Relaxed structures from a DFT study of Na on Zn's site at the prismatic stacking fault on (11-20) in ZnO (P63mc)

They can include metastable forms and reference structures, such as a clean host or a free molecule. Learned potentials proposed many of the starting structures, and made any amorphous part.

A guest at one site (NaO120Zn119, charge -1), relaxed in r2SCAN:
240
Lattice="10.4233 0 0 0 11.2085 0 -2.6058 0 24.4823" pbc="T T T"
Zn -0.02 0.932 0.69
O 3.216 0.933 0.682
Zn 5.194 0.932 0.699
O 8.427 0.934 0.691
O 0.609 4.671 0.691
Zn 2.587 4.675 0.692
O 5.821 4.671 0.697
Zn 7.799 4.672 0.695
Zn -0.019 6.538 0.694
O 3.216 6.54 0.692
Zn 5.194 6.538 0.699
O 8.427 6.54 0.693
O 0.609 10.274 0.69
Zn 2.588 10.276 0.692
O 5.822 10.273 0.696
Zn 7.799 10.275 0.694
O 0.61 1.87 2.301
Zn 2.588 1.873 2.295
O 5.825 1.87 2.308
Zn 7.801 1.871 2.31
Zn -0.017 3.737 2.311
O 3.218 3.74 2.304
Zn 5.196 3.736 2.317
O 8.429 3.739 2.309
O 0.612 7.471 2.308
Zn 2.59 7.475 2.312
O 5.824 7.471 2.312
Zn 7.802 7.473 2.314
Zn -0.015 9.339 2.311
O 3.219 9.34 2.302
Zn 5.196 9.339 2.316
O 8.43 9.34 2.307
Zn -0.013 0.929 3.921
O 3.226 0.931 3.892
Zn 5.202 0.93 3.931
O 8.434 0.934 3.917
O 0.616 4.67 3.922
Zn 2.594 4.677 3.926
O 5.828 4.67 3.927
Zn 7.805 4.672 3.933
Zn -0.011 6.537 3.932
O 3.223 6.541 3.921
Zn 5.2 6.537 3.936
O 8.434 6.54 3.925
O 0.618 10.272 3.92
Zn 2.597 10.275 3.928
O 5.83 10.271 3.926
Zn 7.807 10.275 3.932
O 0.619 1.868 5.525
Zn 2.596 1.878 5.505
O 5.84 1.865 5.533
Zn 7.815 1.869 5.545
Zn -0.007 3.734 5.548
O 3.23 3.743 5.531
O 8.439 3.74 5.543
O 0.623 7.466 5.542
O 5.836 7.467 5.546
Zn -0.002 9.336 5.549
O 3.233 9.336 5.528
O 8.443 9.341 5.538
Zn 5.209 3.729 5.554
Zn 2.603 7.474 5.552
Zn 7.814 7.476 5.553
Zn 5.208 9.337 5.556
O 3.244 0.933 7.075
O 8.462 0.936 7.141
O 0.643 10.263 7.148
Zn 0.013 0.917 7.152
Zn 5.212 0.923 7.164
O 0.632 4.662 7.153
Zn 2.609 4.673 7.16
O 5.841 4.661 7.162
Zn 7.815 4.678 7.169
Zn 0.001 6.527 7.165
O 3.238 6.535 7.152
Zn 5.212 6.526 7.169
O 8.448 6.541 7.158
Zn 2.624 10.281 7.164
O 5.848 10.265 7.16
Zn 7.823 10.282 7.167
O 0.651 1.863 8.75
Zn 2.638 1.855 8.734
O 5.891 1.869 8.743
O 3.253 9.315 8.743
Zn 7.853 1.876 8.779
Zn 0.028 3.726 8.794
O 3.251 3.742 8.766
Zn 5.228 3.714 8.802
O 8.475 3.752 8.774
O 0.649 7.451 8.773
Zn 2.626 7.468 8.797
O 5.863 7.458 8.773
Zn 7.838 7.483 8.795
Zn 0.046 9.334 8.797
Zn 5.218 9.333 8.804
O 8.491 9.336 8.752
O 3.375 0.876 10.161
Zn 5.285 0.927 10.349
Zn 0.045 0.989 10.373
O 8.479 0.981 10.36
O 0.679 4.609 10.384
Zn 2.651 4.625 10.383
O 5.889 4.608 10.387
Zn 7.86 4.631 10.385
Zn 0.042 6.572 10.386
O 3.286 6.575 10.379
Zn 5.257 6.574 10.383
O 8.493 6.596 10.384
O 0.681 10.223 10.375
O 5.944 10.186 10.369
Zn 7.899 10.227 10.37
Zn 2.661 10.253 10.382
O 0.498 1.013 12.241
O 5.898 0.985 12.245
Na 2.715 1.089 12.234
O 8.509 4.615 12.248
O 0.687 6.596 12.248
O 3.354 10.013 12.172
Zn 5.265 10.216 12.234
O 8.494 10.196 12.245
Zn 7.888 0.959 12.254
Zn 0.06 4.63 12.262
O 3.277 4.606 12.259
Zn 5.248 4.634 12.262
Zn 2.662 6.587 12.255
O 5.891 6.598 12.251
Zn 7.861 6.571 12.259
Zn 0.054 10.287 12.265
Zn 0.023 1.888 13.848
Zn 7.854 3.733 13.844
Zn 0.034 7.493 13.833
Zn 5.229 7.492 13.841
Zn 2.646 9.349 13.801
Zn 7.851 9.332 13.841
Zn 5.258 1.874 13.853
O 8.451 1.867 13.877
Zn 2.648 3.748 13.893
O 0.661 3.762 13.877
O 5.888 3.766 13.861
O 3.258 7.451 13.876
O 8.48 7.458 13.86
O 5.883 9.347 13.871
O 0.664 9.353 13.859
O 3.355 1.983 14.091
O 0.64 0.949 15.49
Zn 2.626 0.94 15.504
O 5.881 0.927 15.501
Zn 7.845 0.919 15.482
Zn 0.016 4.692 15.481
O 3.249 4.717 15.526
Zn 5.218 4.681 15.466
O 8.464 4.67 15.483
Zn 7.828 6.532 15.47
O 0.63 6.562 15.48
Zn 2.606 6.56 15.491
O 5.855 6.551 15.475
Zn 0.029 10.291 15.464
O 3.24 10.266 15.469
Zn 5.216 10.289 15.462
O 8.475 10.261 15.478
Zn 0.014 1.877 17.094
Zn 5.207 1.868 17.079
O 8.459 1.87 17.105
O 0.638 3.746 17.101
Zn 2.622 3.73 17.093
O 5.844 3.739 17.092
Zn 7.82 3.732 17.082
Zn -0.001 7.488 17.088
O 3.239 7.489 17.115
Zn 5.215 7.478 17.081
O 8.445 7.474 17.096
O 5.841 9.346 17.094
Zn 7.817 9.343 17.079
O 0.633 9.351 17.098
Zn 2.612 9.354 17.083
O 3.238 1.868 17.163
O 0.619 0.936 18.726
Zn 2.596 0.929 18.741
O 5.838 0.938 18.718
Zn 7.812 0.936 18.704
O -1.982 4.672 18.712
Zn -0.003 4.676 18.704
O 3.23 4.677 18.728
Zn 5.206 4.671 18.698
O 0.622 6.545 18.712
Zn 2.602 6.54 18.707
O 5.834 6.54 18.711
Zn 7.811 6.538 18.701
O -1.985 10.274 18.712
Zn -0.008 10.279 18.703
O 3.23 10.273 18.723
Zn 5.208 10.28 18.7
O -1.991 1.871 20.332
Zn -0.015 1.874 20.327
Zn 5.201 1.871 20.322
O 0.617 3.74 20.331
Zn 2.596 3.738 20.328
O 5.829 3.74 20.329
Zn 7.806 3.738 20.319
O -1.99 7.473 20.328
Zn -0.012 7.475 20.321
O 3.223 7.472 20.337
Zn 5.2 7.474 20.318
O 0.615 9.342 20.329
Zn 2.594 9.338 20.325
O 5.827 9.341 20.328
Zn 7.804 9.341 20.318
O 3.225 1.873 20.357
O 0.611 0.934 21.946
O 5.823 0.934 21.947
Zn 7.8 0.933 21.939
O -1.994 4.672 21.944
Zn -0.016 4.674 21.94
Zn 5.195 4.673 21.939
O 0.612 6.541 21.945
Zn 2.59 6.538 21.945
O 5.824 6.54 21.944
Zn 7.801 6.539 21.938
O -1.995 10.274 21.943
Zn -0.017 10.276 21.938
O 3.217 10.273 21.95
Zn 5.195 10.276 21.938
Zn 2.588 0.931 21.955
O 3.218 4.673 21.953
O -1.998 1.87 23.558
Zn -0.02 1.873 23.554
O 3.217 1.87 23.57
Zn 5.194 1.871 23.558
O 0.61 3.739 23.559
Zn 2.588 3.736 23.563
O 5.821 3.739 23.56
Zn 7.798 3.737 23.556
O -1.997 7.473 23.559
Zn -0.019 7.475 23.558
O 3.216 7.472 23.565
Zn 5.194 7.474 23.558
O 0.61 9.341 23.558
Zn 2.587 9.339 23.562
O 5.821 9.341 23.559
Zn 7.798 9.34 23.556

A guest at one site (NaO120Zn119, charge -1), relaxed in r2SCAN:
240
Lattice="10.4233 0 0 0 11.2085 0 -2.6058 0 24.4823" pbc="T T T"
Zn -0.02 0.935 0.692
O 3.215 0.936 0.695
Zn 5.193 0.933 0.698
O 8.426 0.936 0.696
O 0.608 4.672 0.694
Zn 2.586 4.675 0.692
O 5.822 4.672 0.704
Zn 7.799 4.673 0.693
Zn -0.019 6.539 0.689
O 3.215 6.541 0.692
Zn 5.193 6.538 0.696
O 8.427 6.541 0.694
O 0.608 10.277 0.691
Zn 2.586 10.279 0.689
O 5.821 10.276 0.697
Zn 7.799 10.277 0.69
O 0.608 1.871 2.309
Zn 2.586 1.874 2.309
O 5.821 1.87 2.314
Zn 7.799 1.872 2.312
Zn -0.02 3.738 2.309
O 3.215 3.739 2.307
Zn 5.192 3.737 2.317
O 8.426 3.739 2.311
O 0.608 7.476 2.305
Zn 2.586 7.479 2.304
O 5.821 7.476 2.311
Zn 7.798 7.477 2.309
Zn -0.02 9.343 2.308
O 3.215 9.345 2.305
Zn 5.193 9.342 2.313
O 8.426 9.345 2.309
Zn -0.017 0.937 3.93
O 3.217 0.941 3.923
Zn 5.195 0.936 3.934
O 8.429 0.94 3.926
O 0.61 4.674 3.921
Zn 2.588 4.68 3.921
O 5.824 4.674 3.926
Zn 7.801 4.678 3.929
Zn -0.018 6.541 3.925
O 3.218 6.546 3.915
Zn 5.195 6.541 3.931
O 8.428 6.545 3.924
O 0.61 10.278 3.92
Zn 2.588 10.284 3.921
O 5.823 10.278 3.924
Zn 7.8 10.281 3.927
O 0.616 1.871 5.54
Zn 2.594 1.882 5.545
O 5.829 1.869 5.543
Zn 7.806 1.877 5.55
Zn -0.013 3.737 5.543
O 3.224 3.746 5.527
Zn 5.2 3.737 5.548
O 8.434 3.744 5.538
O 0.615 7.476 5.534
Zn 2.593 7.486 5.535
O 5.827 7.475 5.541
Zn 7.804 7.482 5.547
Zn -0.013 9.342 5.543
Zn 5.199 9.342 5.549
O 8.433 9.349 5.539
O 3.221 9.352 5.53
O 0.625 4.667 7.148
Zn 2.6 4.688 7.146
O 3.233 6.551 7.133
O 0.621 10.279 7.147
Zn 2.597 10.306 7.143
Zn -0.007 0.936 7.166
Zn 5.206 0.932 7.168
O 3.231 0.957 7.151
O 8.441 0.95 7.159
O 5.838 4.666 7.152
Zn 7.812 4.683 7.162
Zn -0.009 6.53 7.155
Zn 5.209 6.531 7.166
O 8.44 6.549 7.152
O 5.836 10.276 7.152
Zn 7.81 10.294 7.159
O 3.252 3.747 8.738
O 0.637 7.475 8.748
O 3.253 9.368 8.732
O 0.647 1.863 8.773
Zn 2.625 1.881 8.803
O 5.855 1.864 8.775
Zn 7.832 1.883 8.803
Zn 0.022 3.735 8.793
Zn 5.228 3.737 8.799
O 8.469 3.747 8.761
Zn 2.612 7.505 8.757
O 5.859 7.467 8.765
Zn 7.83 7.485 8.794
Zn 0.007 9.338 8.781
Zn 5.225 9.33 8.788
O 8.457 9.355 8.759
Zn 2.669 4.668 10.342
O 3.274 6.674 10.344
Zn 0.052 0.963 10.383
O 3.278 0.967 10.37
Zn 5.248 0.963 10.382
O 8.503 0.985 10.373
O 0.682 4.635 10.36
O 5.907 4.637 10.357
Zn 7.867 4.658 10.365
Zn 0.061 6.593 10.378
Zn 5.23 6.58 10.386
O 8.512 6.62 10.374
O 0.672 10.205 10.369
Zn 2.644 10.209 10.365
O 5.89 10.21 10.37
Zn 7.856 10.235 10.377
O 3.349 4.66 12.126
O 0.683 0.967 12.244
O 5.912 0.98 12.231
Zn 0.055 4.637 12.243
O 8.481 4.624 12.224
O 0.697 6.608 12.237
O 5.907 6.619 12.238
O 3.291 10.139 12.208
O 8.504 10.197 12.236
Zn 2.664 0.923 12.259
Zn 7.873 0.956 12.252
Zn 5.267 4.633 12.256
Zn 2.68 6.532 12.258
Zn 7.87 6.575 12.254
Zn 0.052 10.225 12.254
Zn 5.253 10.238 12.253
Zn 0.033 1.874 13.837
Zn 5.258 1.869 13.841
Zn 7.891 3.726 13.84
Zn 0.051 7.468 13.841
Zn 5.238 7.476 13.839
Zn 2.647 9.32 13.84
Zn 7.847 9.325 13.839
O 3.348 1.64 13.858
O 8.462 1.834 13.856
O 0.461 3.745 13.857
Na 2.647 3.696 13.894
O 5.897 3.742 13.861
O 3.265 7.453 13.867
O 8.495 7.465 13.854
O 0.666 9.345 13.857
O 5.873 9.352 13.856
O 0.65 0.929 15.475
Zn 2.635 0.896 15.471
O 5.88 0.929 15.492
Zn 7.845 0.916 15.477
Zn 0.015 4.681 15.473
Zn 5.253 4.683 15.481
O 8.446 4.672 15.493
Zn 2.639 6.533 15.501
Zn 7.849 6.537 15.47
O 0.652 6.553 15.484
O 5.883 6.568 15.47
O 3.253 10.222 15.492
Zn 0.024 10.277 15.469
Zn 5.224 10.285 15.471
O 8.471 10.254 15.471
O 3.341 4.763 15.669
Zn 0.031 1.872 17.077
O 3.241 1.856 17.102
Zn 5.22 1.871 17.079
O 8.475 1.858 17.097
O 0.645 3.739 17.104
Zn 2.633 3.742 17.115
O 5.876 3.723 17.114
Zn 7.843 3.726 17.093
Zn 0.02 7.473 17.091
O 3.249 7.496 17.135
Zn 5.219 7.47 17.077
O 8.466 7.472 17.101
O 0.633 9.346 17.102
Zn 2.611 9.342 17.109
O 5.856 9.342 17.095
Zn 7.83 9.335 17.083
O 0.633 0.935 18.718
Zn 2.611 0.938 18.712
O 5.843 0.933 18.716
Zn 7.819 0.935 18.698
O -1.964 4.669 18.723
Zn 0.014 4.669 18.708
Zn 5.212 4.664 18.698
O 0.638 6.537 18.719
Zn 2.621 6.525 18.71
O 5.846 6.534 18.71
Zn 7.822 6.532 18.699
O -1.977 10.274 18.713
Zn 0 10.28 18.705
O 3.239 10.282 18.732
Zn 5.216 10.274 18.698
O 3.241 4.663 18.774
O -1.984 1.866 20.33
Zn -0.007 1.867 20.321
O 3.232 1.863 20.346
Zn 5.209 1.869 20.319
O 0.62 3.732 20.343
O 5.839 3.735 20.337
Zn 7.814 3.735 20.322
O -1.981 7.471 20.328
Zn -0.003 7.472 20.319
O 3.231 7.473 20.343
Zn 5.207 7.469 20.314
O 0.623 9.34 20.331
Zn 2.602 9.336 20.326
O 5.835 9.338 20.329
Zn 7.812 9.337 20.317
Zn 2.598 3.727 20.355
O 0.616 0.933 21.949
Zn 2.594 0.928 21.947
O 5.828 0.932 21.948
Zn 7.805 0.932 21.937
O -1.99 4.671 21.95
Zn -0.013 4.673 21.943
Zn 5.201 4.671 21.939
O 0.617 6.539 21.948
Zn 2.596 6.536 21.944
O 5.829 6.539 21.945
Zn 7.806 6.538 21.935
O -1.99 10.273 21.944
Zn -0.012 10.274 21.937
Zn 5.2 10.273 21.935
O 3.225 4.672 21.972
O 3.223 10.272 21.953
O -1.995 1.868 23.561
Zn -0.017 1.87 23.556
O 3.217 1.867 23.569
Zn 5.195 1.869 23.556
O 0.611 3.736 23.566
Zn 2.588 3.733 23.572
O 5.824 3.736 23.565
Zn 7.8 3.735 23.557
O -1.994 7.474 23.559
Zn -0.017 7.475 23.554
O 3.218 7.473 23.568
Zn 5.196 7.474 23.554
O 0.612 9.342 23.561
Zn 2.59 9.339 23.561
O 5.823 9.341 23.561
Zn 7.801 9.34 23.554

A guest at one site (NaO120Zn119, charge -1), relaxed in r2SCAN:
240
Lattice="10.4233 0 0 0 11.2085 0 -2.6058 0 24.4823" pbc="T T T"
Zn -0.018 0.931 0.692
O 3.216 0.932 0.701
Zn 5.194 0.929 0.706
O 8.428 0.932 0.7
O 0.611 4.669 0.696
Zn 2.589 4.67 0.692
O 5.823 4.669 0.704
Zn 7.801 4.67 0.69
Zn -0.018 6.536 0.689
O 3.217 6.537 0.697
Zn 5.195 6.534 0.696
O 8.428 6.537 0.696
O 0.61 10.273 0.696
Zn 2.588 10.274 0.692
O 5.822 10.271 0.704
Zn 7.8 10.274 0.691
O 0.608 1.867 2.312
Zn 2.585 1.869 2.31
O 5.821 1.867 2.322
Zn 7.798 1.869 2.311
Zn -0.02 3.734 2.308
O 3.214 3.736 2.312
Zn 5.192 3.733 2.314
O 8.426 3.736 2.313
O 0.608 7.471 2.31
Zn 2.586 7.473 2.308
O 5.821 7.47 2.316
Zn 7.798 7.472 2.309
Zn -0.02 9.338 2.308
O 3.214 9.339 2.311
Zn 5.192 9.336 2.315
O 8.426 9.339 2.313
Zn -0.02 0.93 3.927
O 3.215 0.933 3.924
Zn 5.192 0.929 3.934
O 8.426 0.934 3.928
O 0.608 4.668 3.926
Zn 2.586 4.672 3.927
O 5.82 4.667 3.931
Zn 7.798 4.671 3.929
Zn -0.02 6.535 3.925
O 3.214 6.538 3.923
Zn 5.192 6.534 3.931
O 8.426 6.538 3.926
O 0.608 10.272 3.925
Zn 2.586 10.276 3.926
O 5.82 10.271 3.93
Zn 7.798 10.275 3.928
O 0.611 1.865 5.54
Zn 2.588 1.873 5.539
O 5.824 1.864 5.546
Zn 7.801 1.871 5.546
Zn -0.017 3.731 5.545
O 3.217 3.739 5.54
O 8.428 3.739 5.544
O 0.61 7.468 5.54
Zn 2.588 7.476 5.541
O 5.823 7.467 5.545
Zn 7.8 7.475 5.546
Zn -0.017 9.335 5.545
O 3.217 9.342 5.539
Zn 5.195 9.334 5.55
O 8.429 9.342 5.543
Zn 5.195 3.73 5.55
O 3.226 0.942 7.143
O 3.223 6.541 7.146
Zn -0.013 0.923 7.158
Zn 5.2 0.922 7.165
O 8.436 0.941 7.155
O 0.617 4.66 7.155
Zn 2.592 4.678 7.159
O 5.829 4.658 7.161
Zn 7.804 4.678 7.164
Zn -0.015 6.524 7.156
Zn 5.198 6.523 7.162
O 8.434 6.543 7.154
O 0.618 10.268 7.153
Zn 2.594 10.288 7.156
O 5.83 10.266 7.157
Zn 7.805 10.285 7.162
O 0.636 1.861 8.762
Zn 2.613 1.875 8.78
O 5.85 1.858 8.769
Zn 7.824 1.876 8.793
Zn 0.005 3.727 8.794
O 3.241 3.744 8.765
Zn 5.217 3.724 8.8
O 8.452 3.745 8.772
O 0.631 7.463 8.759
Zn 2.606 7.483 8.774
O 5.846 7.459 8.765
Zn 7.82 7.481 8.789
Zn 0.004 9.332 8.79
O 3.242 9.345 8.752
Zn 5.216 9.327 8.792
O 8.453 9.346 8.764
O 3.282 0.962 10.333
Zn 0.037 0.961 10.371
Zn 5.25 0.958 10.38
O 8.492 0.982 10.364
O 0.669 4.619 10.369
Zn 2.641 4.646 10.372
O 5.876 4.612 10.381
Zn 7.845 4.638 10.382
Zn 0.026 6.578 10.372
O 3.272 6.613 10.355
Zn 5.241 6.576 10.383
O 8.48 6.6 10.372
O 0.671 10.208 10.371
Zn 2.641 10.222 10.373
O 5.883 10.2 10.374
Zn 7.851 10.231 10.383
O 0.675 0.999 12.225
Zn 2.656 0.984 12.221
O 5.913 0.98 12.226
Zn 7.875 0.96 12.249
O 8.5 4.618 12.236
O 3.278 4.657 12.223
O 0.666 6.611 12.229
Zn 2.638 6.589 12.235
O 5.89 6.607 12.238
O 3.277 10.201 12.227
O 8.513 10.206 12.234
Zn 0.047 4.645 12.253
Zn 5.241 4.645 12.266
Zn 7.858 6.573 12.257
Zn 0.062 10.248 12.262
Zn 5.245 10.247 12.262
O 3.343 1.957 13.67
Zn 0.031 1.877 13.841
Zn 5.258 1.881 13.831
O 8.458 1.872 13.833
Zn 2.647 3.734 13.824
Zn 7.855 3.737 13.842
O 0.661 3.756 13.843
O 3.264 7.436 13.835
Zn 0.035 7.484 13.844
Zn 5.233 7.492 13.842
O 5.891 9.345 13.836
Zn 7.857 9.33 13.835
O 5.888 3.769 13.853
O 8.481 7.456 13.852
O 0.662 9.345 13.853
Zn 2.649 9.325 13.85
O 0.455 0.948 15.469
Na 2.658 0.938 15.473
O 5.881 0.947 15.469
Zn 7.877 0.928 15.473
Zn 0.039 4.676 15.472
O 3.249 4.668 15.47
Zn 5.224 4.682 15.472
O 8.483 4.671 15.467
O 0.655 6.549 15.467
Zn 2.637 6.538 15.473
Zn 7.834 6.53 15.472
O 5.859 6.554 15.468
O 3.338 10.073 15.472
O 8.448 10.247 15.469
Zn 0.019 10.29 15.475
Zn 5.25 10.281 15.475
Zn 0.018 1.875 17.087
Zn 5.249 1.879 17.093
O 8.444 1.88 17.111
Zn 2.639 3.747 17.108
Zn 7.847 3.746 17.084
O 0.649 3.752 17.098
O 5.879 3.767 17.087
O 3.251 7.437 17.114
Zn 0.025 7.473 17.084
Zn 5.223 7.482 17.086
O 8.469 7.461 17.091
O 0.648 9.335 17.094
Zn 2.636 9.326 17.082
O 5.879 9.336 17.111
Zn 7.846 9.334 17.092
O 3.335 1.973 17.275
O 0.643 0.94 18.723
Zn 2.632 0.949 18.723
O 5.874 0.924 18.73
Zn 7.842 0.93 18.711
O -1.959 4.675 18.72
Zn 0.019 4.672 18.708
O 3.247 4.701 18.75
Zn 5.217 4.671 18.696
O 0.631 6.545 18.72
Zn 2.61 6.548 18.728
O 5.854 6.542 18.714
Zn 7.829 6.538 18.703
O -1.949 10.27 18.717
Zn 0.03 10.281 18.698
O 3.24 10.271 18.724
Zn 5.218 10.28 18.699
O -1.965 1.87 20.341
Zn 0.013 1.869 20.326
Zn 5.21 1.864 20.315
O 0.637 3.737 20.337
Zn 2.62 3.727 20.325
O 5.844 3.734 20.328
Zn 7.821 3.733 20.316
O -1.978 7.476 20.333
Zn -0.001 7.479 20.324
Zn 5.215 7.474 20.317
O 0.632 9.343 20.337
Zn 2.61 9.349 20.329
O 5.842 9.341 20.334
Zn 7.818 9.345 20.316
O 3.239 1.865 20.387
O 3.238 7.484 20.351
Zn 7.813 0.935 21.939
O -1.982 4.67 21.947
Zn -0.003 4.67 21.937
Zn 5.206 4.667 21.932
O 0.622 6.539 21.949
Zn 2.601 6.536 21.944
O 5.834 6.536 21.947
Zn 7.811 6.537 21.935
O -1.985 10.274 21.949
Zn -0.008 10.275 21.939
Zn 5.208 10.277 21.937
O 0.62 0.931 21.96
Zn 2.598 0.928 21.968
O 5.838 0.934 21.953
O 3.23 4.672 21.96
O 3.231 10.272 21.964
O -1.991 1.869 23.568
Zn -0.014 1.87 23.561
O 3.224 1.869 23.588
Zn 5.2 1.868 23.556
O 0.616 3.736 23.566
Zn 2.595 3.734 23.561
O 5.828 3.736 23.563
Zn 7.805 3.736 23.553
O -1.991 7.471 23.563
Zn -0.013 7.472 23.556
O 3.222 7.469 23.572
Zn 5.199 7.471 23.553
O 0.615 9.338 23.566
Zn 2.593 9.334 23.564
O 5.827 9.338 23.566
Zn 7.804 9.338 23.554

A guest at one site (NaO120Zn119, charge -1), relaxed in r2SCAN:
240
Lattice="10.4233 0 0 0 11.2085 0 -2.6058 0 24.4823" pbc="T T T"
O 0.633 4.667 0.629
Zn 0.004 0.942 0.687
O 3.236 0.933 0.683
Zn 5.213 0.937 0.699
O 8.449 0.935 0.679
Zn 2.604 4.664 0.702
O 5.852 4.672 0.674
Zn 7.83 4.669 0.689
Zn 0.014 6.528 0.691
O 3.239 6.535 0.688
Zn 5.215 6.534 0.698
O 8.455 6.538 0.678
O 0.632 10.285 0.665
Zn 2.609 10.275 0.699
O 5.839 10.277 0.682
Zn 7.817 10.28 0.691
O 0.634 1.864 2.293
Zn 2.612 1.871 2.318
O 5.868 1.863 2.299
Zn 7.847 1.871 2.318
Zn 0.025 3.75 2.293
O 3.268 3.723 2.286
Zn 5.236 3.732 2.305
O 8.46 3.739 2.291
O 0.64 7.502 2.267
Zn 2.611 7.47 2.32
O 5.858 7.476 2.295
Zn 7.836 7.471 2.307
Zn 0.003 9.349 2.288
O 3.248 9.341 2.301
Zn 5.223 9.339 2.312
O 8.448 9.344 2.294
O 0.728 4.773 3.742
Zn 0.03 0.918 3.933
O 3.271 0.926 3.905
Zn 5.239 0.928 3.923
O 8.464 0.925 3.921
Zn 2.643 4.676 3.923
O 5.838 4.681 3.905
Zn 7.835 4.672 3.928
Zn 0.033 6.548 3.908
Zn 5.24 6.548 3.93
O 8.466 6.549 3.916
O 3.272 6.564 3.928
O 0.644 10.238 3.902
Zn 2.617 10.28 3.929
O 5.862 10.263 3.924
Zn 7.841 10.27 3.93
O 0.729 1.664 5.548
O 5.84 1.841 5.548
Zn 2.644 1.862 5.548
Zn 7.837 1.871 5.547
Na 0.05 3.738 5.543
O 3.273 3.74 5.547
Zn 5.271 3.733 5.547
O 8.271 3.74 5.546
O 0.642 7.473 5.547
Zn 2.619 7.475 5.548
O 5.876 7.476 5.547
Zn 7.858 7.469 5.547
Zn 0.031 9.345 5.547
Zn 5.229 9.337 5.547
O 8.471 9.344 5.547
O 3.252 9.35 5.548
Zn 0.029 0.903 7.155
O 3.273 0.93 7.188
Zn 5.239 0.916 7.166
O 8.466 0.929 7.171
Zn 2.643 4.685 7.167
O 5.839 4.674 7.188
Zn 7.834 4.681 7.159
Zn 0.032 6.536 7.179
Zn 5.24 6.538 7.159
O 3.274 6.57 7.166
O 8.468 6.555 7.177
O 0.646 10.227 7.194
Zn 2.616 10.287 7.163
O 5.864 10.254 7.172
Zn 7.841 10.277 7.16
O 0.729 4.763 7.345
O 0.647 1.851 8.791
Zn 2.623 1.879 8.785
O 5.879 1.853 8.788
Zn 7.857 1.88 8.782
Zn 0.035 3.735 8.801
O 3.28 3.732 8.802
Zn 5.246 3.721 8.797
O 8.472 3.746 8.793
O 0.653 7.484 8.822
Zn 2.622 7.476 8.787
O 5.872 7.464 8.794
Zn 7.848 7.477 8.798
Zn 0.015 9.331 8.817
O 3.261 9.347 8.789
Zn 5.233 9.327 8.792
O 8.461 9.351 8.795
Zn 0.034 0.975 10.385
O 3.272 0.996 10.396
Zn 5.242 0.969 10.374
O 8.485 0.999 10.399
O 0.668 4.58 10.447
Zn 2.632 4.625 10.377
O 5.89 4.605 10.404
Zn 7.861 4.632 10.384
Zn 0.045 6.54 10.38
O 3.273 6.589 10.391
Zn 5.243 6.558 10.373
O 8.494 6.592 10.4
O 0.669 10.225 10.409
Zn 2.638 10.245 10.374
O 5.876 10.216 10.395
Zn 7.845 10.251 10.379
O 0.659 0.999 12.267
Zn 2.629 0.97 12.254
O 5.87 0.996 12.257
Zn 7.841 0.974 12.256
Zn 0.022 4.634 12.286
O 3.271 4.609 12.262
Zn 5.239 4.636 12.257
O 8.474 4.614 12.27
O 0.662 6.597 12.269
Zn 2.63 6.566 12.252
O 5.872 6.6 12.255
Zn 7.843 6.574 12.254
Zn 0.023 10.246 12.263
O 3.264 10.216 12.258
Zn 5.233 10.243 12.254
O 8.475 10.22 12.26
Zn 5.209 1.877 13.841
Zn 2.608 3.727 13.843
Zn 7.814 3.726 13.849
Zn -0.001 7.484 13.845
Zn 5.21 7.482 13.838
Zn 2.604 9.329 13.839
Zn 7.815 9.332 13.841
Zn -0.001 1.878 13.851
O 3.235 1.857 13.865
O 8.446 1.859 13.867
O 0.633 3.741 13.888
O 5.839 3.743 13.868
O 3.235 7.462 13.862
O 8.446 7.466 13.864
O 0.629 9.352 13.869
O 5.839 9.35 13.862
O 0.614 0.939 15.481
Zn 2.589 0.921 15.473
O 5.825 0.94 15.474
Zn 7.8 0.921 15.473
Zn -0.017 4.685 15.486
O 3.22 4.664 15.477
Zn 5.194 4.683 15.474
O 8.431 4.665 15.477
O 0.614 6.549 15.479
Zn 2.589 6.528 15.471
O 5.825 6.547 15.472
Zn 7.801 6.528 15.471
Zn -0.017 10.285 15.477
O 3.219 10.265 15.474
Zn 5.194 10.284 15.471
O 8.431 10.266 15.474
Zn -0.018 1.872 17.092
O 3.215 1.863 17.088
Zn 5.193 1.871 17.086
O 8.427 1.864 17.086
O 0.611 3.738 17.096
Zn 2.588 3.731 17.088
O 5.821 3.738 17.086
Zn 7.798 3.73 17.085
Zn -0.018 7.477 17.092
O 3.215 7.468 17.088
Zn 5.193 7.476 17.086
O 8.427 7.469 17.086
O 0.61 9.343 17.091
Zn 2.588 9.335 17.087
O 5.821 9.343 17.086
Zn 7.798 9.335 17.086
O 0.609 0.934 18.706
Zn 2.587 0.931 18.706
O 5.82 0.934 18.701
Zn 7.798 0.929 18.702
Zn -0.019 4.673 18.711
O 3.215 4.668 18.703
Zn 5.192 4.672 18.703
O 8.427 4.669 18.697
O 0.61 6.539 18.707
Zn 2.587 6.535 18.706
O 5.821 6.539 18.701
Zn 7.799 6.535 18.703
Zn -0.019 10.276 18.709
O 3.215 10.272 18.704
Zn 5.192 10.276 18.704
O 8.427 10.272 18.7
O -1.994 1.865 20.313
Zn -0.017 1.868 20.327
O 3.217 1.866 20.318
Zn 5.195 1.868 20.322
O 0.612 3.734 20.32
Zn 2.589 3.733 20.323
O 5.822 3.734 20.313
Zn 7.8 3.731 20.312
O -1.994 7.471 20.313
Zn -0.016 7.473 20.328
O 3.217 7.471 20.318
Zn 5.195 7.473 20.322
O 0.612 9.34 20.32
Zn 2.589 9.338 20.325
O 5.823 9.34 20.316
Zn 7.801 9.336 20.32
O 0.616 0.931 21.934
Zn 2.593 0.931 21.943
O 5.827 0.931 21.93
Zn 7.805 0.928 21.935
O -1.988 4.671 21.912
Zn -0.011 4.67 21.944
O 3.221 4.671 21.93
Zn 5.198 4.672 21.935
O 0.617 6.538 21.936
Zn 2.594 6.538 21.944
O 5.828 6.538 21.931
Zn 7.807 6.536 21.938
O -1.989 10.271 21.926
Zn -0.012 10.273 21.946
O 3.222 10.272 21.934
Zn 5.199 10.273 21.94
O -1.981 1.865 23.535
O 3.227 1.867 23.548
O 0.626 3.735 23.546
O 5.831 3.733 23.537
Zn 7.809 3.729 23.53
O -1.982 7.473 23.539
O 5.833 9.34 23.547
Zn -0.003 1.869 23.562
Zn 5.204 1.867 23.558
Zn 2.602 3.736 23.559
Zn -0.005 7.469 23.567
O 3.23 7.472 23.55
Zn 5.208 7.471 23.56
O 0.623 9.337 23.551
Zn 2.6 9.338 23.562
Zn 7.813 9.337 23.554
